Relaxed point defects in NaLi5O3 (P4/nmm)

Each is one defect in a periodic cell, named by the atoms that it adds and removes. Nearby atoms may have rearranged, and its site needn't be the most stable one. Unless it was free, the lattice is the bulk crystal's, which may come from another functional.

Mg in place of one Li atom (Li79MgNa16O48, charge +1), loosely relaxed in r2SCAN:
144
Lattice="6.5213 6.5213 0 -6.5213 6.5213 0 0 0 14.5646" pbc="T T T"
O -5.706 7.335 1.135
O -2.446 7.335 1.135
O -2.448 4.082 1.153
O 0.818 4.067 1.153
O 0.814 7.335 1.153
O 4.076 7.335 1.152
O -2.448 10.588 1.153
O 0.818 10.604 1.153
Li -4.075 7.333 2.111
Li 0.794 2.443 2.259
Li -0.814 4.073 2.278
Li 2.445 4.08 2.273
Li -2.422 5.704 2.259
Li 0.819 5.703 2.282
Li 4.073 5.702 2.283
Li -0.802 7.336 2.269
Li 2.446 7.335 2.283
Li 5.693 7.336 2.27
Li -2.424 8.966 2.259
Li 0.819 8.968 2.282
Li 4.073 8.968 2.282
Li -0.815 10.595 2.278
Li 2.445 10.594 2.273
Li 0.793 12.226 2.259
O -0.811 2.447 3.435
O -4.076 5.738 3.446
O -0.819 5.701 3.434
O 2.445 5.697 3.438
O -4.075 8.935 3.444
O -0.82 8.969 3.435
O 2.446 8.974 3.437
O -0.811 12.222 3.434
Mg -4.077 7.334 4.546
Li -0.807 7.334 4.54
Li 5.698 7.333 4.541
Li 0.745 2.54 4.555
Li -0.817 4.075 4.559
Li 2.445 4.102 4.564
Li -2.376 5.61 4.557
Li 0.814 5.711 4.559
Li 4.076 5.712 4.561
Li 2.445 7.335 4.554
Li 0.816 8.958 4.558
Li 4.076 8.957 4.56
Li -2.376 9.061 4.557
Li -0.816 10.596 4.559
Li 2.446 10.57 4.562
Li 0.746 12.13 4.555
O -5.665 7.337 5.627
O -2.487 7.336 5.627
O -2.445 4.072 5.679
O 0.811 4.077 5.679
O 0.801 7.335 5.676
O 4.089 7.335 5.679
O -2.443 10.597 5.681
O 0.813 10.593 5.678
Na -0.832 2.443 6.531
Na -0.799 5.703 6.533
Na 2.44 5.729 6.528
Na 5.695 5.701 6.532
Na -0.792 8.958 6.533
Na 2.439 8.951 6.526
Na 2.431 2.581 6.611
Na -4.078 5.583 6.61
Na -2.433 4.052 8.092
Na 0.79 4.095 8.097
Na 4.089 4.095 8.095
Na -5.697 7.334 8.067
Na -2.457 7.339 8.067
Na 0.814 7.335 8.075
Na 4.083 7.34 8.079
Na 0.795 10.567 8.093
O -0.81 2.444 8.876
O 2.443 2.445 8.887
O -4.076 5.704 8.886
O -0.822 5.706 8.876
O 2.444 5.711 8.879
O -0.821 8.965 8.876
O 2.445 8.959 8.879
O -0.811 12.225 8.876
Li -0.811 0.813 10.006
Li 0.815 2.444 10.01
Li -0.817 4.075 10.022
Li 2.444 4.078 10.007
Li -5.706 5.705 10.008
Li -2.448 5.705 10.008
Li 0.813 5.71 10.017
Li 4.075 5.71 10.017
Li -4.077 7.335 10.004
Li -0.82 7.335 10.006
Li 2.445 7.335 10.015
Li -2.448 8.965 10.009
Li 0.814 8.96 10.017
Li 4.076 8.961 10.017
Li -0.816 10.595 10.022
Li 2.444 10.592 10.007
O -2.446 4.072 11.13
O 0.813 4.076 11.13
O 4.075 4.076 11.13
O -5.707 7.334 11.128
O -2.446 7.335 11.127
O 0.813 7.334 11.133
O 4.077 7.335 11.134
O 0.814 10.594 11.13
Li -4.076 7.335 12.246
Li 0.813 2.445 12.269
Li -0.816 4.074 12.28
Li 2.445 4.076 12.272
Li -2.444 5.703 12.268
Li 0.814 5.704 12.28
Li 4.075 5.704 12.279
Li -0.816 7.335 12.273
Li 2.445 7.335 12.279
Li 5.705 7.334 12.273
Li -2.445 8.967 12.268
Li 0.815 8.965 12.279
Li 4.075 8.965 12.28
Li -0.816 10.595 12.279
Li 2.445 10.594 12.272
Li 0.813 12.224 12.269
O -0.816 2.445 13.425
O -4.076 5.704 13.414
O -0.815 5.703 13.425
O 2.445 5.703 13.428
O -4.076 8.965 13.414
O -0.815 8.966 13.425
O 2.445 8.967 13.428
O -0.816 12.224 13.425
Li 0.812 2.447 14.545
Li -2.443 5.702 14.545
Li -4.076 7.335 14.483
Li -2.442 8.968 14.545
Li 0.813 12.223 14.545
Li -4.076 4.076 14.553
Li -0.816 4.074 14.559
Li 2.446 4.074 14.553
Li 0.817 5.704 14.562
Li 4.074 5.704 14.562
Li -0.811 7.335 14.55
Li 2.445 7.335 14.562
Li 5.702 7.335 14.55
Li 0.817 8.966 14.562
Li 4.074 8.966 14.562
Li -0.815 10.596 14.559

Mg in place of one Li atom (Li79MgNa16O48, charge -1), loosely relaxed in r2SCAN:
144
Lattice="6.5213 6.5213 0 -6.5213 6.5213 0 0 0 14.5646" pbc="T T T"
O -2.444 4.082 1.122
O 0.824 4.067 1.122
O -5.702 7.335 1.102
O -2.44 7.335 1.103
O 0.822 7.336 1.124
O 4.08 7.336 1.124
O -2.444 10.588 1.122
O 0.823 10.604 1.122
Li -4.071 7.336 2.116
Li 0.801 2.44 2.248
Li -2.421 5.711 2.249
Li -0.794 7.336 2.248
Li 5.699 7.336 2.248
Li -2.42 8.96 2.248
Li 0.801 12.231 2.247
Li -2.447 2.451 2.262
Li -4.07 4.079 2.256
Li -0.811 4.076 2.257
Li 2.452 4.072 2.256
Li 0.828 5.699 2.261
Li 4.075 5.699 2.262
Li 2.452 7.336 2.267
Li 0.828 8.973 2.262
Li -0.81 10.596 2.257
O -0.822 2.455 3.362
O -4.071 5.733 3.372
O -0.797 5.696 3.362
O 2.452 5.699 3.375
O -4.069 8.94 3.371
O -0.797 8.976 3.362
O 2.453 8.974 3.375
O -0.822 12.217 3.362
Li 0.736 2.525 4.524
Li -0.809 4.076 4.527
Li 2.452 4.091 4.535
Li -2.355 5.625 4.525
Li 0.827 5.71 4.523
Li 4.076 5.709 4.524
Mg -4.069 7.335 4.54
Li -0.771 7.336 4.491
Li 2.452 7.337 4.525
Li 5.674 7.336 4.492
Li -2.353 9.047 4.524
Li 0.827 8.962 4.523
Li 4.077 8.963 4.524
Li -0.81 10.597 4.527
Li 2.451 10.582 4.535
Li 0.737 12.146 4.521
O 0.781 0.812 5.5
O -2.401 7.336 5.495
O -2.434 4.053 5.602
O 0.816 4.099 5.602
O 4.088 4.098 5.604
O 0.835 7.336 5.606
O 4.069 7.337 5.607
O 0.814 10.575 5.602
Na -0.82 2.436 6.52
Na -0.802 5.721 6.521
Na 2.448 5.733 6.516
Na 5.699 5.72 6.521
Na -0.791 8.95 6.52
Na 2.448 8.952 6.516
Na 2.452 2.619 6.636
Na -4.071 5.523 6.642
Na -2.404 4.05 8.099
Na 0.79 4.092 8.105
Na -5.672 7.343 8.075
Na -2.48 7.34 8.068
Na 0.817 7.335 8.071
Na 4.083 7.339 8.074
Na -2.406 10.622 8.106
Na 0.783 10.569 8.103
O 2.449 5.717 8.943
O 2.448 8.954 8.943
O -0.822 2.449 8.964
O 2.451 2.474 9.005
O -4.072 5.678 9.003
O -0.801 5.701 8.961
O 5.7 5.704 8.963
O -0.801 8.968 8.962
Li -0.808 0.815 10.033
Li 0.818 2.447 10.041
Li 2.449 4.087 10.047
Li -2.44 5.703 10.038
Li 0.821 5.711 10.045
Li 4.078 5.712 10.045
Li -4.073 7.336 10.038
Li -0.817 7.335 10.032
Li 2.449 7.335 10.037
Li -2.439 8.968 10.041
Li 0.82 8.959 10.045
Li 4.077 8.959 10.044
Li 2.449 10.585 10.045
Li 0.817 12.224 10.039
Li -0.811 4.075 10.061
Li -0.811 10.596 10.06
O 0.813 0.813 11.184
O -2.439 4.066 11.188
O 0.816 4.083 11.19
O 4.083 4.083 11.189
O -2.437 7.335 11.184
O 0.823 7.335 11.184
O 4.075 7.336 11.184
O 0.817 10.587 11.189
Li -0.813 0.814 12.286
Li -2.441 2.443 12.295
Li 0.817 2.446 12.285
Li -4.071 4.073 12.289
Li -0.811 4.075 12.3
Li 2.45 4.076 12.29
Li -5.704 5.702 12.285
Li -2.44 5.702 12.284
Li 0.819 5.706 12.296
Li 4.08 5.706 12.295
Li -4.072 7.335 12.262
Li -0.809 7.335 12.285
Li 2.449 7.335 12.294
Li -2.44 8.967 12.285
Li 0.819 8.964 12.295
Li -0.811 10.595 12.299
O -0.812 2.445 13.439
O -4.071 5.705 13.426
O -0.81 5.705 13.439
O 2.45 5.705 13.442
O -4.071 8.966 13.427
O -0.809 8.966 13.439
O 2.45 8.966 13.441
O -0.812 12.226 13.439
Li -0.815 0.814 14.547
Li 0.818 2.446 14.546
Li -5.703 5.703 14.545
Li -2.439 5.703 14.547
Li -4.071 7.335 14.49
Li -0.807 7.335 14.548
Li -2.439 8.968 14.546
Li -2.443 2.446 14.56
Li -4.072 4.077 14.552
Li -0.811 4.075 14.559
Li 2.45 4.073 14.552
Li 0.821 5.704 14.561
Li 4.079 5.704 14.56
Li 2.45 7.335 14.56
Li 0.822 8.967 14.56
Li -0.81 10.596 14.559

Mg in place of one Li atom (Li79MgNa16O48, atomic moments summing to 0.5 μB), loosely relaxed in r2SCAN:
144
Lattice="6.5213 6.5213 0 -6.5213 6.5213 0 0 0 14.5646" pbc="T T T"
O 0.812 0.812 1.118
O -2.451 4.081 1.139
O 0.816 4.065 1.138
O -2.448 7.333 1.118
O 0.812 7.333 1.14
O 4.073 7.333 1.139
O -2.451 10.586 1.138
O 0.815 10.602 1.138
Li -4.078 7.333 2.114
Li 0.792 2.439 2.256
Li -0.817 4.072 2.269
Li 2.443 4.073 2.266
Li -2.426 5.705 2.254
Li 0.817 5.699 2.273
Li 4.068 5.699 2.274
Li -0.806 7.333 2.261
Li 2.443 7.333 2.276
Li 5.69 7.334 2.262
Li -2.428 8.961 2.255
Li 0.818 8.968 2.273
Li 4.067 8.968 2.274
Li -0.818 10.594 2.269
Li 2.442 10.592 2.264
Li 0.79 12.228 2.254
O -0.824 2.45 3.401
O -4.078 5.726 3.405
O -0.813 5.696 3.401
O 2.442 5.697 3.409
O -4.078 8.936 3.411
O -0.812 8.971 3.4
O 2.442 8.971 3.409
O -0.823 12.217 3.401
Li 0.735 2.533 4.543
Li -0.817 4.073 4.548
Li -2.372 5.615 4.543
Li 0.814 5.708 4.544
Li 4.071 5.71 4.546
Mg -4.081 7.33 4.537
Li -0.801 7.334 4.522
Li 2.444 7.334 4.543
Li 5.684 7.333 4.52
Li 0.814 8.958 4.544
Li 4.07 8.957 4.546
Li -2.37 9.054 4.542
Li -0.818 10.594 4.547
Li 0.736 12.136 4.542
Li 2.443 4.096 4.553
Li 2.442 10.571 4.552
O 0.814 0.814 5.566
O -2.444 4.059 5.645
O 0.808 4.089 5.647
O 4.078 4.087 5.647
O -2.454 7.336 5.567
O 0.813 7.333 5.642
O 4.076 7.333 5.648
O 0.807 10.578 5.645
Na -0.829 2.439 6.532
Na -0.805 5.713 6.534
Na 2.441 5.731 6.525
Na 5.694 5.707 6.532
Na 2.438 8.947 6.524
Na -0.799 8.952 6.533
Na 2.431 2.601 6.634
Na -4.09 5.55 6.624
Na -2.427 4.048 8.092
Na 0.785 4.089 8.094
Na 4.096 4.097 8.097
Na -5.692 7.339 8.066
Na -2.475 7.339 8.066
Na 0.808 7.333 8.067
Na 4.079 7.339 8.074
Na 0.784 10.566 8.094
O -0.822 2.445 8.92
O -4.079 5.685 8.946
O -0.816 5.7 8.919
O 2.441 5.713 8.91
O 5.701 5.703 8.919
O -0.815 8.966 8.92
O 2.441 8.956 8.911
O 2.443 2.461 8.951
Li 0.812 2.445 10.024
Li -0.818 4.073 10.04
Li 2.442 4.083 10.028
Li -2.449 5.702 10.023
Li 0.812 5.709 10.03
Li 4.073 5.709 10.029
Li -4.079 7.333 10.021
Li -0.822 7.333 10.017
Li 2.443 7.334 10.024
Li 5.707 7.334 10.019
Li -2.447 8.966 10.025
Li 0.812 8.958 10.031
Li 4.072 8.958 10.031
Li -0.818 10.595 10.04
Li 2.442 10.586 10.027
Li 0.813 12.223 10.024
O 0.809 0.812 11.155
O -2.446 4.067 11.159
O 0.81 4.079 11.159
O 4.075 4.079 11.159
O -2.444 7.333 11.154
O 0.814 7.333 11.157
O 4.071 7.333 11.158
O 0.81 10.589 11.159
Li 0.811 2.444 12.276
Li -0.818 4.072 12.29
Li 2.443 4.074 12.281
Li -2.447 5.701 12.276
Li 0.812 5.704 12.288
Li 4.073 5.704 12.288
Li -4.078 7.333 12.253
Li -0.816 7.334 12.279
Li 2.442 7.333 12.287
Li 5.702 7.334 12.279
Li -2.447 8.966 12.276
Li 0.812 8.963 12.288
Li 4.073 8.963 12.288
Li -0.818 10.594 12.29
Li 2.443 10.593 12.281
Li 0.811 12.223 12.276
O -0.819 2.443 13.432
O 2.443 2.442 13.419
O -4.079 5.703 13.42
O -0.817 5.702 13.431
O 2.443 5.702 13.434
O 5.703 5.703 13.431
O -0.817 8.965 13.432
O 2.443 8.965 13.434
Li 0.811 2.445 14.546
Li -2.446 5.701 14.545
Li -4.079 7.334 14.487
Li -0.813 7.333 14.55
Li 5.699 7.333 14.55
Li -2.446 8.966 14.546
Li 0.811 12.222 14.546
Li -0.818 4.073 14.561
Li 2.443 4.071 14.553
Li 0.814 5.702 14.563
Li 4.072 5.702 14.562
Li 2.443 7.334 14.562
Li 0.815 8.965 14.562
Li 4.072 8.965 14.563
Li -0.818 10.595 14.56
Li 2.443 10.595 14.553
